Relaxed point defects in TlAgPbAs2S5 (P-1)

Each is one defect in a periodic cell, named by the atoms that it adds and removes. Nearby atoms may have rearranged, and its site needn't be the most stable one. Unless it was free, the lattice is the bulk crystal's, which may come from another functional.

Ni in place of one As atom (Ag6As11NiPb6S30Tl6, charge +1), loosely relaxed in r2SCAN+rVV10:
60
Lattice="-5.5226 3.2673 8.1304 -6.9217 4.2491 -8.2997 -11.0673 -7.3155 -0.1216" pbc="T T T"
S -14.285 -1.356 -7.638
As -11.138 1.328 -7.191
S -16.977 -3.367 -6.261
As -17.337 -1.178 -5.846
S -9.683 2.191 -5.701
Tl -14.331 0.695 -5.326
Ag -11.605 3.65 -5.177
Ag -14.75 -3.63 -5.071
S -19.442 -1.277 -5.042
S -11.453 -1.05 -4.773
S -14.308 -1.672 -3.538
Tl -11.346 -3.679 -3.25
Ag -10.993 0.909 -3.206
Tl -7.911 3.57 -3.161
S -11.201 4.917 -3.055
S -12.995 2.147 -2.838
As -16.387 -1.699 -2.735
S -4.915 2.17 -2.726
As -8.523 -1.798 -2.625
S -16.745 0.477 -2.314
S -8.78 0.415 -2.233
Ni -11.718 3.318 -1.562
As -14.619 -4.246 -1.298
S -19.396 -1.583 -0.934
S -11.567 -1.617 -0.883
Pb -5.918 0.001 -0.897
Pb -21.616 0.142 -0.937
Pb -13.793 0.163 -0.906
S -15.837 -2.403 -0.585
S -7.983 -2.46 -0.471
S -12.755 4.858 -0.471
S -11.819 2.004 0.182
S -10.939 -4.778 0.28
S -15.581 2.641 0.264
S -7.659 2.621 0.295
Pb -17.559 0.156 0.496
Pb -9.742 0.235 0.546
S -4.104 1.8 0.612
Pb -1.862 0.12 0.776
As -12.1 -2.864 0.905
As -8.842 4.482 0.993
S -6.812 -0.258 1.953
S -14.763 -0.135 2.067
S -18.488 -1.97 2.399
As -7.08 1.919 2.427
As -14.946 2.078 2.416
S -10.728 -2.032 2.47
Tl -15.119 -3.443 2.741
Tl -11.937 3.781 2.708
Ag -12.548 -0.523 3.198
S -9.17 1.909 3.242
Ag -11.971 -3.45 4.642
S -11.966 1.461 4.683
Ag -8.582 3.921 4.689
Tl -9.262 -0.527 5.038
S -13.788 -1.959 5.489
As -6.445 1.361 5.768
S -6.394 3.569 5.945
As -12.351 -1.079 6.985
S -9.232 1.549 7.404

Ni in place of one As atom (Ag6As11NiPb6S30Tl6, charge +3), relaxed in r2SCAN+rVV10:
60
Lattice="-5.5226 3.2673 8.1304 -6.9217 4.2491 -8.2997 -11.0673 -7.3155 -0.1216" pbc="T T T"
S -14.252 -1.35 -7.655
As -10.922 1.199 -7.321
S -17.021 -3.416 -6.331
As -17.405 -1.247 -5.843
S -9.965 2.263 -5.597
Tl -14.565 0.754 -5.424
Ag -14.782 -3.517 -5.153
S -11.489 -1.196 -5.192
S -19.506 -1.259 -5.01
Ag -11.936 3.551 -4.758
S -14.333 -1.651 -3.547
Ag -10.973 0.481 -3.35
Tl -11.293 -3.711 -3.322
Tl -8.022 3.598 -3.079
S -12.955 1.946 -2.873
As -16.427 -1.725 -2.783
As -8.359 -1.832 -2.74
S -4.961 2.194 -2.741
S -16.779 0.444 -2.302
S -8.721 0.353 -2.272
As -11.387 2.718 -1.506
As -14.666 -4.222 -1.286
S -12.316 5.021 -1.25
Pb -5.812 0.032 -1.004
Pb -21.661 0.354 -0.982
S -11.606 -1.712 -0.93
S -19.584 -1.622 -0.911
Pb -13.886 -0.063 -0.919
S -15.938 -2.414 -0.611
S -7.863 -2.443 -0.551
S -10.937 -4.784 0.283
S -14.89 2.922 0.294
S -11.84 1.802 0.436
Pb -9.677 -0.076 0.515
Pb -17.607 0.135 0.505
S -7.987 2.547 0.53
S -4.189 1.841 0.616
As -12.125 -2.916 0.894
Pb -2.01 0.131 0.926
As -9.009 4.559 1.078
S -6.834 -0.224 1.882
S -14.628 -0.223 1.958
S -10.701 -2.115 2.437
S -18.516 -1.911 2.359
As -6.797 1.943 2.379
As -14.85 1.951 2.443
Tl -15.1 -3.359 2.758
Tl -12.239 3.993 2.863
Ag -12.405 -0.467 3.115
S -8.38 1.924 4.076
S -11.778 1.502 4.598
Ag -12.004 -3.518 4.714
Ag -8.338 4.32 4.657
Tl -9.414 -0.838 5.144
S -5.067 1.322 5.101
S -13.704 -1.867 5.399
Ni -7.122 1.663 5.859
S -6.668 3.805 6.384
As -12.295 -1.103 6.967
S -8.957 1.54 7.228

Ni in place of one As atom (Ag6As11NiPb6S30Tl6, charge -3), loosely relaxed in r2SCAN+rVV10:
60
Lattice="-5.5226 3.2673 8.1304 -6.9217 4.2491 -8.2997 -11.0673 -7.3155 -0.1216" pbc="T T T"
S -14.25 -1.32 -7.637
As -11.221 1.129 -7.007
S -16.958 -3.433 -6.461
As -17.248 -1.255 -6.016
S -9.667 1.902 -5.602
Tl -14.565 0.829 -5.348
Ag -14.819 -3.654 -5.092
S -19.28 -1.253 -5.101
Ag -11.487 3.424 -4.968
S -11.46 -1.544 -4.905
S -14.406 -1.667 -3.587
S -11.04 5.495 -3.639
Ag -10.97 0.486 -3.469
Tl -11.336 -4.046 -3.087
Tl -8.346 3.652 -3.009
S -12.763 2.056 -2.8
As -16.479 -1.636 -2.732
S -5.223 2.306 -2.659
As -8.466 -1.8 -2.619
S -16.696 0.556 -2.332
S -8.78 0.364 -2.203
As -14.731 -4.203 -1.379
Pb -21.845 -0.045 -1.325
As -11.447 3.179 -1.307
S -19.493 -1.459 -0.963
S -11.595 -1.694 -0.918
Pb -13.768 0.031 -0.916
S -12.712 5.001 -0.826
S -15.86 -2.341 -0.588
Pb -6.057 0.189 -0.578
S -7.959 -2.481 -0.439
S -3.975 -1.748 -0.442
S -7.937 2.689 -0.039
S -11.012 -4.812 0.172
S -15.57 2.556 0.246
S -11.927 1.941 0.546
Pb -1.97 -0.027 0.626
Pb -17.624 0.201 0.563
S -4.059 1.873 0.581
As -12.055 -2.877 0.919
Pb -9.522 0.51 0.857
As -8.915 4.453 0.891
S -14.523 -0.323 1.951
S -6.713 -0.179 2.24
S -18.55 -1.975 2.34
S -10.594 -2.072 2.434
As -14.911 1.833 2.385
Tl -15.131 -3.623 2.869
Tl -12.147 3.95 2.901
As -6.79 1.922 3.189
Ag -12.313 -0.477 3.255
S -9.077 1.985 3.287
Ag -8.965 4.183 4.497
Ag -11.897 -3.436 4.558
S -11.901 1.506 4.73
S -13.672 -1.913 5.426
Tl -8.335 -0.133 5.411
Ni -6.128 1.646 5.409
S -7.086 3.491 6.058
As -12.286 -1.066 7.012

Ni in place of one As atom (Ag6As11NiPb6S30Tl6, charge -2, atomic moments summing to 0.9 μB), loosely relaxed in r2SCAN+rVV10:
60
Lattice="-5.5226 3.2673 8.1304 -6.9217 4.2491 -8.2997 -11.0673 -7.3155 -0.1216" pbc="T T T"
As -11.173 1.287 -7.17
S -16.882 -3.384 -6.363
As -17.282 -1.221 -5.868
S -9.733 2.134 -5.682
Tl -14.489 0.747 -5.353
Ag -14.742 -3.63 -5.038
S -19.33 -1.358 -5.038
Ag -11.58 3.694 -5.032
S -11.529 -1.24 -4.917
S -14.318 -1.658 -3.547
Tl -11.322 -3.721 -3.218
Ag -11.044 0.676 -3.193
S -12.968 2.193 -3.112
As -8.464 -1.809 -2.676
As -16.389 -1.725 -2.702
S -4.954 2.209 -2.73
Tl -9.538 3.553 -2.481
S -8.76 0.374 -2.298
S -16.735 0.468 -2.269
As -14.598 -4.256 -1.324
Ni -12.051 2.885 -1.259
Pb -21.63 0.13 -1.033
S -19.394 -1.553 -0.866
S -11.554 -1.628 -0.907
Pb -5.902 0.039 -0.892
Pb -13.661 0.336 -0.929
S -15.756 -2.402 -0.569
S -12.348 5.003 -0.65
S -7.92 -2.484 -0.52
S -15.546 2.665 0.247
S -10.925 -4.777 0.271
S -7.671 2.642 0.28
S -19.72 1.933 0.404
Pb -17.519 0.216 0.58
Pb -9.724 0.192 0.601
S -4.009 1.754 0.575
Pb -1.771 -0.071 0.718
S -11.846 1.828 0.664
As -12.048 -2.855 0.912
As -8.829 4.498 1.053
S -6.762 -0.241 1.928
S -14.72 -0.177 2.02
S -18.465 -1.973 2.448
As -7.041 1.928 2.406
As -14.967 2.006 2.419
S -10.665 -2.009 2.466
Tl -15.178 -3.444 2.682
Tl -12.083 3.899 2.786
Ag -12.484 -0.471 3.141
S -9.11 1.862 3.251
S -4.202 1.56 4.621
S -11.9 1.487 4.671
Ag -8.709 3.861 4.735
Ag -11.987 -3.63 4.751
Tl -8.974 -0.574 5.077
S -13.678 -1.921 5.365
As -6.215 1.415 5.641
S -6.553 3.624 6.024
As -12.265 -1.08 6.906
S -9.236 1.519 7.429

Ni in place of one As atom (Ag6As11NiPb6S30Tl6, atomic moments summing to 0.9 μB), loosely relaxed in r2SCAN+rVV10:
60
Lattice="-5.5226 3.2673 8.1304 -6.9217 4.2491 -8.2997 -11.0673 -7.3155 -0.1216" pbc="T T T"
S -14.258 -1.357 -7.644
As -11.121 1.275 -7.223
S -16.947 -3.368 -6.231
As -17.335 -1.19 -5.811
S -9.712 2.165 -5.701
Tl -14.359 0.768 -5.32
Ag -14.713 -3.618 -5.065
Ag -11.623 3.647 -5.141
S -19.436 -1.306 -5.008
S -11.471 -1.249 -4.954
S -14.278 -1.66 -3.533
Ag -10.934 0.801 -3.509
Tl -11.334 -3.692 -3.204
Tl -7.943 3.56 -3.097
S -11.227 5.045 -3.092
S -12.869 2.14 -2.87
As -16.366 -1.687 -2.744
S -4.943 2.179 -2.72
As -8.515 -1.803 -2.636
S -16.722 0.486 -2.325
S -8.807 0.394 -2.214
Ni -11.733 3.444 -1.541
As -14.636 -4.232 -1.297
Pb -13.704 0.225 -0.984
S -19.405 -1.571 -0.92
S -11.553 -1.64 -0.856
Pb -5.935 0.008 -0.893
Pb -21.637 0.118 -0.926
S -3.723 -1.714 -0.726
S -15.848 -2.404 -0.597
S -7.971 -2.476 -0.485
S -12.656 5.059 -0.385
S -11.787 2.067 0.16
S -15.476 2.658 0.197
S -10.946 -4.791 0.319
S -7.667 2.623 0.297
Pb -17.509 0.213 0.545
Pb -9.775 0.264 0.495
S -4.103 1.808 0.619
Pb -1.87 0.111 0.774
As -12.098 -2.864 0.947
As -8.825 4.502 1.009
S -6.832 -0.267 1.942
S -14.647 -0.215 1.981
S -18.451 -1.955 2.402
As -7.09 1.902 2.428
As -14.914 1.967 2.361
S -10.687 -2.052 2.484
Tl -11.989 3.789 2.674
Tl -15.205 -3.636 2.927
Ag -12.482 -0.528 3.238
S -9.173 1.905 3.247
Ag -11.963 -3.477 4.67
S -11.954 1.482 4.681
Ag -8.637 3.932 4.664
Tl -9.175 -0.539 5.043
S -13.771 -1.957 5.462
As -6.46 1.389 5.833
S -6.469 3.62 5.952
As -12.34 -1.095 6.977

Ni in place of one As atom (Ag6As11NiPb6S30Tl6, charge +2, atomic moments summing to 0.9 μB), loosely relaxed in r2SCAN+rVV10:
60
Lattice="-5.5226 3.2673 8.1304 -6.9217 4.2491 -8.2997 -11.0673 -7.3155 -0.1216" pbc="T T T"
S -14.256 -1.348 -7.654
As -10.903 1.246 -7.337
S -17.003 -3.411 -6.267
As -17.406 -1.262 -5.704
S -9.894 2.281 -5.642
Tl -14.553 0.752 -5.418
S -11.509 -1.224 -5.189
Ag -14.744 -3.545 -5.139
S -19.53 -1.277 -4.951
Ag -11.853 3.561 -4.766
S -14.315 -1.655 -3.539
Ag -10.974 0.497 -3.4
Tl -11.334 -3.797 -3.248
Tl -8.077 3.597 -3.061
S -12.946 1.96 -2.884
As -16.415 -1.717 -2.781
As -8.388 -1.833 -2.733
S -5.016 2.234 -2.738
S -16.759 0.449 -2.296
S -8.76 0.347 -2.25
As -11.38 2.737 -1.516
As -14.655 -4.21 -1.333
S -12.328 5.028 -1.275
Pb -5.804 0.04 -1
Pb -21.741 0.385 -0.976
S -11.598 -1.744 -0.86
S -19.606 -1.616 -0.924
Pb -13.857 -0.069 -0.911
S -15.908 -2.4 -0.609
S -7.868 -2.444 -0.549
S -14.929 2.906 0.272
S -10.915 -4.783 0.435
S -11.824 1.811 0.427
Pb -9.651 -0.057 0.545
Pb -17.624 0.124 0.506
S -7.946 2.532 0.482
S -4.14 1.856 0.581
Pb -1.906 0.219 0.753
As -12.107 -2.907 0.995
As -8.972 4.539 1.061
S -6.766 -0.257 1.838
S -14.637 -0.224 1.952
S -18.49 -1.935 2.351
As -6.824 1.905 2.386
As -14.878 1.953 2.439
S -10.688 -2.075 2.52
Tl -15.15 -3.405 2.776
Tl -12.235 3.999 2.835
Ag -12.431 -0.446 3.126
S -8.457 1.83 3.974
S -11.812 1.511 4.604
Ag -8.527 4.268 4.584
Ag -12.023 -3.542 4.769
S -5.043 1.33 5.085
Tl -9.361 -0.827 5.167
S -13.725 -1.879 5.42
Ni -7.125 1.664 5.811
S -6.638 3.899 6.242
As -12.297 -1.105 6.974
S -8.954 1.559 7.195

Fe in place of one As atom (Ag6As11FePb6S30Tl6, charge -1, atomic moments summing to 3.7 μB), loosely relaxed in r2SCAN+rVV10:
60
Lattice="-5.5226 3.2673 8.1304 -6.9217 4.2491 -8.2997 -11.0673 -7.3155 -0.1216" pbc="T T T"
As -11.145 1.292 -7.233
S -16.943 -3.379 -6.226
As -17.335 -1.21 -5.782
S -9.709 2.151 -5.729
Tl -14.531 0.766 -5.386
Ag -14.705 -3.608 -5.061
S -19.429 -1.323 -4.993
Ag -11.602 3.605 -5.043
S -11.494 -1.209 -4.949
S -14.285 -1.653 -3.542
Ag -10.992 0.879 -3.438
Tl -11.366 -3.662 -3.225
S -11.177 5.258 -3.215
S -13.092 2.12 -3.039
Tl -8.121 3.563 -3.014
As -8.529 -1.793 -2.655
As -16.355 -1.71 -2.715
S -4.984 2.189 -2.703
S -16.733 0.466 -2.292
S -8.846 0.391 -2.227
Fe -11.795 3.33 -1.629
As -14.646 -4.262 -1.276
S -19.432 -1.594 -0.885
Pb -5.944 0.025 -0.883
Pb -21.684 0.095 -0.935
Pb -13.643 0.302 -0.947
S -11.559 -1.666 -0.835
S -3.74 -1.701 -0.744
S -15.8 -2.388 -0.572
S -7.973 -2.479 -0.506
S -12.67 5.187 -0.399
S -11.662 1.977 0.23
S -15.511 2.664 0.195
S -10.923 -4.793 0.349
S -7.646 2.612 0.323
S -19.744 1.9 0.431
Pb -17.508 0.201 0.546
Pb -9.717 0.17 0.558
S -4.107 1.783 0.626
Pb -1.838 0.029 0.729
As -12.109 -2.887 0.965
As -8.836 4.468 1.042
S -6.791 -0.285 1.97
S -14.668 -0.177 1.983
S -18.47 -1.973 2.425
As -14.945 2.003 2.37
S -10.723 -2.046 2.516
As -7.079 1.88 2.455
Tl -12.007 3.776 2.62
Tl -15.243 -3.726 3.013
Ag -12.504 -0.49 3.223
S -9.161 1.863 3.266
Ag -11.991 -3.541 4.741
S -11.967 1.518 4.676
Ag -8.699 3.928 4.661
Tl -9.112 -0.583 5.077
S -13.769 -1.943 5.421
As -6.41 1.429 5.8
S -6.517 3.669 5.939
As -12.33 -1.098 6.931

Fe in place of one As atom (Ag6As11FePb6S30Tl6, charge +1, atomic moments summing to 3.6 μB), relaxed in r2SCAN+rVV10:
60
Lattice="-5.5226 3.2673 8.1304 -6.9217 4.2491 -8.2997 -11.0673 -7.3155 -0.1216" pbc="T T T"
As -11.248 1.223 -7.216
S -16.943 -3.414 -6.326
As -17.34 -1.266 -5.77
S -9.887 2.06 -5.638
Tl -14.503 0.731 -5.421
Ag -14.723 -3.57 -5.094
S -11.56 -1.414 -4.994
S -19.445 -1.334 -4.995
Ag -11.764 3.539 -4.896
S -14.337 -1.622 -3.534
Ag -11.104 0.55 -3.46
Tl -11.277 -3.82 -3.173
Tl -8.15 3.589 -3.006
S -12.933 2.146 -2.877
As -8.459 -1.778 -2.765
As -16.434 -1.736 -2.772
S -4.928 2.247 -2.815
S -16.806 0.416 -2.273
S -8.91 0.375 -2.231
As -14.617 -4.212 -1.363
As -11.557 3.191 -1.41
Pb -5.891 0.014 -1.01
Pb -21.684 0.221 -0.997
S -19.56 -1.645 -0.857
Pb -13.819 0.038 -0.931
S -11.639 -1.726 -0.824
S -12.842 4.973 -0.809
S -3.759 -1.768 -0.696
S -7.915 -2.451 -0.612
S -15.891 -2.437 -0.622
S -15.567 2.622 0.21
S -10.901 -4.772 0.402
S -19.775 1.915 0.407
S -11.916 1.936 0.435
S -8.021 2.513 0.45
Pb -9.769 0.045 0.52
Pb -17.584 0.17 0.548
S -4.083 1.816 0.529
Pb -1.964 0.014 0.841
As -12.079 -2.915 1.041
As -8.977 4.513 1.127
S -6.749 -0.301 1.749
S -14.612 -0.223 1.932
As -6.679 1.873 2.229
S -18.493 -2.01 2.435
As -14.994 1.945 2.369
S -10.677 -2.063 2.57
Tl -15.057 -3.427 2.711
Tl -12.318 4.046 2.725
Ag -12.405 -0.398 3.144
S -8.117 1.703 4.031
S -4.513 1.471 4.56
S -11.888 1.608 4.566
Ag -8.638 4.018 4.619
Ag -12 -3.528 4.678
Tl -9.109 -0.853 5.312
S -13.746 -1.918 5.378
Fe -6.383 1.867 5.59
S -6.652 3.922 6.303
As -12.316 -1.097 6.892

Fe in place of one As atom (Ag6As11FePb6S30Tl6, charge +3, atomic moments summing to 2 μB), loosely relaxed in r2SCAN+rVV10:
60
Lattice="-5.5226 3.2673 8.1304 -6.9217 4.2491 -8.2997 -11.0673 -7.3155 -0.1216" pbc="T T T"
S -14.252 -1.36 -7.657
As -10.887 1.247 -7.321
S -16.989 -3.428 -6.282
As -17.38 -1.264 -5.768
S -9.903 2.314 -5.607
Tl -14.56 0.775 -5.438
S -11.503 -1.136 -5.213
Ag -14.73 -3.539 -5.124
S -19.499 -1.306 -4.974
Ag -11.901 3.552 -4.758
S -14.314 -1.634 -3.55
Tl -11.353 -3.637 -3.336
Ag -10.99 0.51 -3.347
Tl -8.027 3.572 -3.021
S -12.966 1.971 -2.883
As -16.408 -1.734 -2.783
As -8.39 -1.847 -2.747
S -4.961 2.207 -2.744
S -8.756 0.336 -2.263
S -16.782 0.425 -2.273
As -11.389 2.721 -1.517
As -14.639 -4.231 -1.3
S -12.311 5.063 -1.272
Pb -5.813 0.012 -1.014
S -11.613 -1.735 -0.874
S -19.58 -1.615 -0.901
Pb -13.868 -0.057 -0.905
Pb -21.659 0.339 -0.939
S -7.884 -2.455 -0.561
S -15.904 -2.429 -0.615
S -14.885 2.946 0.279
S -10.925 -4.797 0.371
S -11.829 1.802 0.426
Pb -9.674 -0.08 0.529
Pb -17.62 0.101 0.513
S -7.965 2.521 0.466
S -4.164 1.832 0.598
As -12.119 -2.928 0.961
Pb -1.956 0.173 0.965
As -8.982 4.518 1.07
S -6.777 -0.254 1.83
S -14.658 -0.199 1.953
As -6.774 1.914 2.325
S -18.513 -1.978 2.383
As -14.864 1.984 2.427
S -10.712 -2.102 2.504
Tl -15.115 -3.361 2.765
Tl -12.249 4 2.859
Ag -12.433 -0.435 3.074
S -8.362 1.795 4
S -11.807 1.493 4.6
Ag -8.529 4.168 4.569
Ag -12.007 -3.522 4.723
S -5.029 1.349 5.07
Tl -9.448 -0.851 5.206
S -13.739 -1.896 5.406
Fe -7.098 1.845 5.842
S -6.713 3.905 6.277
As -12.322 -1.115 6.951
S -8.973 1.562 7.201

Fe in place of one As atom (Ag6As11FePb6S30Tl6, charge -3, atomic moments summing to 3.7 μB), loosely relaxed in r2SCAN+rVV10:
60
Lattice="-5.5226 3.2673 8.1304 -6.9217 4.2491 -8.2997 -11.0673 -7.3155 -0.1216" pbc="T T T"
S -14.217 -1.314 -7.591
As -11.142 1.182 -7.144
S -16.998 -3.235 -6.136
As -17.387 -1.059 -5.796
S -9.654 2.012 -5.677
Tl -14.615 0.891 -5.331
Ag -14.703 -3.62 -5.114
S -19.478 -1.173 -5.022
S -11.469 -1.284 -4.909
Ag -11.479 3.476 -4.944
S -14.332 -1.641 -3.581
Ag -10.991 0.808 -3.36
Tl -11.372 -3.774 -3.236
S -11.192 5.236 -3.173
S -13.079 2.071 -2.984
Tl -8.079 3.54 -3.019
As -16.398 -1.673 -2.755
S -4.992 2.208 -2.745
As -8.468 -1.819 -2.625
S -8.771 0.372 -2.291
S -16.738 0.507 -2.323
Fe -11.989 3.467 -1.481
As -14.659 -4.222 -1.335
S -11.528 -1.676 -0.972
Pb -13.634 0.231 -0.965
S -19.447 -1.466 -0.933
Pb -21.796 -0.001 -0.897
Pb -5.939 0.14 -0.73
S -15.871 -2.395 -0.613
S -3.8 -1.772 -0.64
S -7.945 -2.435 -0.428
S -7.902 2.657 -0.107
S -12.361 5.186 -0.024
S -15.482 2.608 0.234
S -10.944 -4.76 0.294
S -11.792 1.896 0.305
Pb -1.729 -0.256 0.63
Pb -17.553 0.202 0.559
Pb -9.604 0.394 0.57
S -4.03 1.801 0.555
As -12.097 -2.834 0.852
As -8.858 4.398 0.88
S -14.68 -0.271 2.022
S -6.655 -0.276 2.082
S -18.484 -1.99 2.328
S -10.732 -1.99 2.415
As -14.917 1.908 2.415
Tl -11.988 3.889 2.584
Tl -15.106 -3.619 2.804
As -6.861 1.854 2.81
S -9.085 1.893 3.203
Ag -12.512 -0.564 3.328
Ag -8.69 4.025 4.549
S -11.906 1.457 4.726
Ag -12.069 -3.549 4.868
Tl -9.311 -0.498 5.099
As -6.516 1.347 5.248
S -13.778 -1.891 5.494
S -6.576 3.518 5.874
As -12.343 -1.077 7.029

Fe in place of one As atom (Ag6As11FePb6S30Tl6, charge -2, atomic moments summing to 4.3 μB), loosely relaxed in r2SCAN+rVV10:
60
Lattice="-5.5226 3.2673 8.1304 -6.9217 4.2491 -8.2997 -11.0673 -7.3155 -0.1216" pbc="T T T"
As -11.228 1.26 -7.135
S -16.889 -3.47 -6.4
As -17.201 -1.279 -5.965
S -9.756 2.12 -5.668
Tl -14.541 0.75 -5.283
Ag -14.72 -3.715 -5.08
S -19.246 -1.275 -5.13
S -11.536 -1.389 -4.958
Ag -11.515 3.674 -4.784
S -14.335 -1.764 -3.537
Ag -10.953 0.6 -3.505
Tl -11.307 -3.825 -3.121
Tl -8.221 3.629 -3.052
S -12.79 2.082 -2.815
As -8.514 -1.813 -2.652
As -16.418 -1.731 -2.725
S -5.075 2.206 -2.646
S -8.774 0.369 -2.293
S -16.657 0.471 -2.343
As -14.663 -4.266 -1.296
As -11.585 3.21 -1.247
Pb -21.588 0.258 -1.1
S -19.425 -1.454 -0.989
S -11.559 -1.678 -0.865
Pb -13.76 0.007 -0.918
S -13.115 4.803 -0.804
S -15.839 -2.41 -0.567
S -3.909 -1.684 -0.615
Pb -6.037 0.176 -0.617
S -7.978 -2.481 -0.484
S -7.951 2.669 -0.094
S -10.904 -4.808 0.209
S -15.623 2.629 0.232
S -19.735 1.955 0.431
Pb -17.585 0.172 0.525
Pb -1.851 0.012 0.646
S -11.977 1.885 0.562
Pb -9.571 0.451 0.719
S -4.051 1.801 0.652
As -8.91 4.433 0.835
As -12.029 -2.894 0.958
S -14.638 -0.263 1.942
S -6.761 -0.371 2.162
S -18.51 -2.058 2.284
As -14.986 1.915 2.361
S -10.597 -2.041 2.47
Tl -15.537 -3.523 2.809
Tl -12.209 3.915 2.956
Ag -12.39 -0.443 3.083
As -6.992 1.619 3.216
S -9.234 1.905 3.21
Ag -8.821 4.092 4.445
Ag -11.855 -3.458 4.549
S -11.954 1.438 4.689
S -3.968 1.48 4.807
Tl -8.778 -0.39 5.228
S -13.653 -1.938 5.387
Fe -6.032 1.731 5.557
S -6.791 3.779 5.973
As -12.272 -1.022 6.934

Fe in place of one As atom (Ag6As11FePb6S30Tl6, atomic moments summing to 4.4 μB), loosely relaxed in r2SCAN+rVV10:
60
Lattice="-5.5226 3.2673 8.1304 -6.9217 4.2491 -8.2997 -11.0673 -7.3155 -0.1216" pbc="T T T"
As -11.282 1.279 -7.208
S -16.905 -3.406 -6.411
As -17.265 -1.26 -5.829
S -9.885 2.099 -5.663
Tl -14.471 0.729 -5.417
Ag -14.741 -3.582 -5.083
S -19.37 -1.313 -5.063
S -11.576 -1.407 -4.958
Ag -11.678 3.678 -4.839
S -14.35 -1.623 -3.532
Ag -11.009 0.577 -3.508
Tl -11.206 -3.83 -3.159
Tl -8.401 3.697 -3.024
S -12.85 2.099 -2.877
As -8.43 -1.741 -2.767
S -4.913 2.25 -2.828
As -16.441 -1.748 -2.744
S -16.825 0.402 -2.24
S -8.877 0.406 -2.215
As -14.587 -4.203 -1.39
As -11.618 3.227 -1.332
Pb -21.666 0.235 -1.131
Pb -5.896 0.078 -0.987
Pb -13.814 0.046 -0.917
S -11.625 -1.696 -0.801
S -19.549 -1.649 -0.813
S -13.122 4.815 -0.812
S -3.8 -1.739 -0.704
S -15.867 -2.443 -0.61
S -7.889 -2.428 -0.617
S -15.687 2.601 0.224
S -10.86 -4.721 0.368
S -19.768 1.942 0.386
Pb -9.758 0.061 0.542
S -4.031 1.816 0.502
S -11.92 1.905 0.49
S -7.987 2.514 0.464
Pb -17.605 0.168 0.582
Pb -1.895 0.021 0.724
As -12.052 -2.898 1.069
As -8.952 4.509 1.172
S -6.676 -0.303 1.785
S -14.632 -0.215 1.948
As -6.719 1.868 2.29
As -15.025 1.954 2.371
S -18.482 -2.013 2.478
S -10.648 -2.023 2.592
Tl -15.104 -3.499 2.744
Tl -12.347 4.099 2.717
Ag -12.397 -0.356 3.128
S -8.226 1.631 3.987
S -11.875 1.653 4.552
Ag -11.977 -3.549 4.664
S -4.32 1.528 4.718
Ag -8.628 3.957 4.706
S -13.688 -1.893 5.348
Tl -8.927 -0.917 5.408
Fe -6.382 1.808 5.54
S -17.609 -3.386 6.11
As -12.279 -1.071 6.892

Fe in place of one As atom (Ag6As11FePb6S30Tl6, charge +2, atomic moments summing to 2.8 μB), loosely relaxed in r2SCAN+rVV10:
60
Lattice="-5.5226 3.2673 8.1304 -6.9217 4.2491 -8.2997 -11.0673 -7.3155 -0.1216" pbc="T T T"
As -11.107 1.228 -7.27
S -16.984 -3.383 -6.225
As -17.357 -1.197 -5.818
S -9.749 2.142 -5.696
Tl -14.51 0.756 -5.411
Ag -11.555 3.695 -5.123
Ag -14.779 -3.719 -4.982
S -19.459 -1.265 -5.048
S -11.441 -1.264 -4.956
Ag -10.834 0.896 -3.653
S -14.374 -1.661 -3.553
Tl -7.892 3.456 -3.417
S -11.295 5.413 -3.323
Tl -11.423 -3.716 -3.109
As -16.489 -1.702 -2.786
S -4.993 2.18 -2.687
As -8.51 -1.832 -2.629
S -16.856 0.439 -2.296
S -8.753 0.354 -2.179
S -12.23 2.209 -2.063
Fe -11.042 4.112 -1.461
As -14.68 -4.258 -1.252
Pb -13.999 -0.179 -1.01
S -9.051 5.151 -0.973
Pb -5.925 -0.017 -0.859
Pb -21.766 0.242 -0.944
S -11.614 -1.603 -0.801
S -15.905 -2.369 -0.615
S -7.956 -2.493 -0.47
S -12.728 5.263 -0.423
S -11.328 2.286 -0.208
S -15.351 2.668 0.218
S -10.949 -4.796 0.299
S -7.581 2.562 0.386
Pb -9.59 0.075 0.538
S -19.806 1.856 0.483
Pb -1.885 0.145 0.743
Pb -17.45 0.378 0.705
S -4.156 1.826 0.654
As -12.108 -2.888 0.986
As -8.928 4.261 1.109
S -14.574 -0.207 1.925
S -6.822 -0.343 2.035
S -18.506 -1.883 2.222
As -14.859 1.974 2.384
S -10.66 -2.099 2.495
As -7.091 1.834 2.524
Tl -12.007 3.813 2.85
Tl -15.347 -3.488 2.914
Ag -12.451 -0.569 3.249
S -9.208 1.845 3.258
Ag -8.728 3.979 4.534
Ag -12.052 -3.461 4.638
S -11.944 1.439 4.695
Tl -9.318 -0.538 5.098
S -13.812 -1.912 5.44
As -6.557 1.422 5.779
S -6.626 3.659 5.925
As -12.365 -1.141 6.976
S -9.239 1.534 7.393
